Relaxed point defects in KTh2P3O12 (C2/c)

Each is one defect in a periodic cell, named by the atoms that it adds and removes. Nearby atoms may have rearranged, and its site needn't be the most stable one. Unless it was free, the lattice is the bulk crystal's, which may come from another functional.

One interstitial Ag atom (AgK4O48P12Th8, net moment 1 μB), relaxed in r2SCAN with the lattice free:
73
Lattice="-8.8352 -3.4062 -0.0049 -15.9784 -13.695 -8.0871 -1.631 -6.8993 8.1047" pbc="T T T"
O -19.805 -14.685 -7.065
K -16.721 -12.973 -6.99
O -22.564 -16.489 -6.815
P -19.904 -14.269 -5.559
O -19.164 -12.952 -5.366
O -12.599 -10.649 -5.407
O -21.801 -18.148 -5.034
O -24.968 -19.401 -4.678
O -19.39 -15.405 -4.691
Th -19.426 -17.714 -4.306
Ag -16.791 -13.685 -4.026
Th -14.157 -9.657 -3.746
O -14.193 -11.966 -3.36
O -8.615 -7.97 -3.374
O -11.782 -9.223 -3.017
O -14.419 -14.419 -2.686
O -20.983 -16.722 -2.645
P -13.678 -13.101 -2.492
P -17.167 -17.788 -2.001
O -15.883 -16.922 -1.962
P -8.385 -7.343 -1.991
O -7.104 -6.472 -1.989
O -18.433 -16.909 -1.887
O -9.651 -6.482 -1.79
P -20.647 -19.925 -1.45
P -11.854 -9.639 -1.511
O -22.154 -20.286 -1.374
O -13.372 -9.953 -1.384
O -11.019 -10.882 -1.236
K -16.862 -14.398 -1.061
O -13.778 -12.686 -0.986
O -8.136 -8.332 -0.851
O -16.974 -18.724 -0.796
O -11.446 -8.468 -0.632
O -20.279 -18.756 -0.544
Th -11.43 -13.003 -0.246
Th -2.641 -2.777 -0.236
Th -23.784 -21.267 0.3
Th -14.964 -10.899 0.272
O -14.935 -15.514 0.598
O -6.159 -5.208 0.668
O -18.24 -15.546 0.85
O -9.469 -5.344 0.887
O -12.584 -11.267 1.067
O -15.435 -13.126 1.204
O -13.06 -13.984 1.428
O -4.232 -3.723 1.42
P -14.567 -14.345 1.504
P -5.751 -4.037 1.547
O -7.953 -7.194 1.826
O -16.78 -17.361 1.94
O -19.33 -17.348 2.016
O -10.5 -7.204 2.025
P -9.219 -6.332 2.027
P -18.047 -16.482 2.054
K -9.08 -9.636 2.449
P -12.684 -10.863 2.572
O -5.378 -7.226 2.714
O -11.893 -9.589 2.83
O -14.699 -14.768 3
O -9.018 -12.303 3.372
O -12.188 -11.998 3.463
Th -12.312 -14.33 3.757
Th -6.923 -6.245 4.384
O -7.047 -8.577 4.677
O -10.217 -8.272 4.768
O -4.537 -5.807 5.14
O -7.342 -10.986 5.311
O -13.857 -13.349 5.427
P -6.552 -9.712 5.569
K -10.156 -10.939 5.692
O -3.801 -7.449 6.936
O -6.651 -9.308 7.074
